Relaxed point defects in RhInV2O8 (C2/m)

Each is one defect in a periodic cell, named by the atoms that it adds and removes. Nearby atoms may have rearranged, and its site needn't be the most stable one. Unless it was free, the lattice is the bulk crystal's, which may come from another functional.

N in place of one O atom (In6NO47Rh6V12, charge +1), loosely relaxed in r2SCAN:
72
Lattice="4.2074 -8.468 -0.0108 -8.3871 0 6.4492 -8.4425 0 -6.4061" pbc="T T T"
O -4.399 -7.126 -4.91
V -5.414 -5.649 -4.893
O -8.602 -1.339 -4.902
O -2.061 -8.464 -3.48
O -6.279 -5.646 -3.467
O -10.49 -2.818 -3.463
In -4.199 -8.466 -3.202
In -8.415 -5.639 -3.183
In -4.204 -2.848 -3.194
O -2.147 -5.634 -2.921
O -6.341 -2.82 -2.92
O -10.544 -0.006 -2.904
O -4.021 -7.13 -1.493
O -8.234 -7.003 -1.479
O 0.177 -7.003 -1.477
V -11.428 -5.647 -1.495
V -3.006 -5.649 -1.495
O -8.213 -4.317 -1.467
O -12.436 -4.161 -1.471
O -4.025 -4.172 -1.482
V -7.212 -2.824 -1.496
O -12.431 -1.485 -1.471
O -4.029 -1.488 -1.502
O -8.226 -1.346 -1.477
V -11.413 -0.008 -1.484
V -3.017 -0.009 -1.497
O -6.157 -8.466 -0.19
O -10.361 -5.64 -0.204
O -1.95 -5.648 -0.196
O -14.565 -2.823 -0.17
O -6.158 -2.828 -0.197
O -1.963 -0.013 -0.196
Rh 0.011 -5.648 0.015
Rh -12.601 -2.827 0.034
Rh -4.196 -2.822 0.013
Rh -8.402 -0.001 0.021
Rh -0.003 -0.001 -0.001
Rh -8.403 -5.701 0.067
O -2.233 -8.464 0.215
O -6.442 -5.644 0.225
O 1.974 -5.646 0.216
O -10.639 -2.838 0.228
O -2.232 -2.824 0.219
O -14.892 -0.003 0.241
V -1.186 -8.464 1.522
O -4.37 -7.126 1.518
O -0.172 -6.983 1.526
N -8.649 -6.923 1.461
V -5.371 -5.64 1.528
O -8.551 -4.29 1.531
O -0.161 -4.296 1.514
O -12.774 -4.173 1.54
O -4.365 -4.164 1.524
V -9.584 -2.827 1.532
V -1.179 -2.822 1.518
O -12.781 -1.508 1.507
O -4.373 -1.472 1.518
O -8.576 -1.346 1.527
V -13.82 -0.039 1.532
O -6.227 -5.643 2.953
O -10.461 -2.816 2.95
O -6.267 -0.003 2.953
In -4.183 -2.811 3.22
In -8.403 -0.011 3.236
In -8.384 -5.665 3.256
O -6.333 -8.456 3.51
O -2.12 -5.644 3.49
O -6.317 -2.827 3.515
O -3.992 -7.128 4.931
O -8.19 -4.313 4.943
V -7.185 -2.828 4.936
O -8.211 -1.355 4.942

N in place of one O atom (In6NO47Rh6V12, atomic moments summing to 0.8 μB), loosely relaxed in r2SCAN:
72
Lattice="4.2074 -8.468 -0.0108 -8.3871 0 6.4492 -8.4425 0 -6.4061" pbc="T T T"
O -4.411 -7.126 -4.913
V -5.425 -5.65 -4.896
O -4.402 -4.176 -4.908
O -8.618 -1.346 -4.895
O -2.083 -8.455 -3.483
O -6.293 -5.648 -3.469
O -10.504 -2.823 -3.459
In -4.207 -8.465 -3.203
In -8.428 -5.635 -3.183
In -4.214 -2.835 -3.203
O -2.161 -5.633 -2.923
O -6.347 -2.817 -2.931
O -10.553 -0.006 -2.905
O -4.039 -7.123 -1.497
O -8.243 -7.001 -1.483
O 0.164 -7.005 -1.482
V -11.44 -5.651 -1.498
V -3.023 -5.644 -1.498
O -8.234 -4.294 -1.498
O -12.453 -4.174 -1.485
O -4.043 -4.168 -1.492
V -7.223 -2.821 -1.508
O -12.445 -1.483 -1.476
O -4.041 -1.485 -1.504
O -8.238 -1.344 -1.487
V -11.427 -0.007 -1.485
V -3.027 -0.007 -1.5
O -10.383 -5.644 -0.201
O -1.967 -5.644 -0.199
O -14.585 -2.833 -0.179
O -6.175 -2.829 -0.202
O -10.378 -0.003 -0.181
O -1.979 -0.012 -0.198
Rh -0.002 -5.647 0.009
Rh -12.617 -2.833 0.03
Rh -4.21 -2.821 0.011
Rh -8.412 0 0.022
Rh -0.012 -0.007 -0.003
Rh -8.418 -5.686 0.06
O -2.239 -8.464 0.221
O -6.448 -5.643 0.234
O 1.964 -5.649 0.212
O -10.65 -2.833 0.234
O -2.243 -2.821 0.22
O -14.886 -0.013 0.23
V -1.193 -8.464 1.525
O -4.377 -7.124 1.524
O -0.179 -6.984 1.527
N -8.628 -6.944 1.474
V -5.382 -5.64 1.533
O -8.57 -4.288 1.532
O -0.17 -4.293 1.512
O -4.37 -4.165 1.524
V -9.598 -2.826 1.536
V -1.192 -2.822 1.521
O -12.779 -1.495 1.522
O -4.382 -1.472 1.522
O -8.585 -1.347 1.531
V -13.829 -0.038 1.529
O -6.233 -5.635 2.963
O -10.471 -2.819 2.96
O -6.274 -0.003 2.958
In -8.394 -5.678 3.243
In -4.195 -2.818 3.223
In -8.41 -0.011 3.236
O -6.337 -8.46 3.508
O -2.128 -5.653 3.485
O -6.329 -2.819 3.506
O -4.014 -7.127 4.923
O -8.205 -4.318 4.93
V -7.2 -2.832 4.929
O -8.227 -1.36 4.939
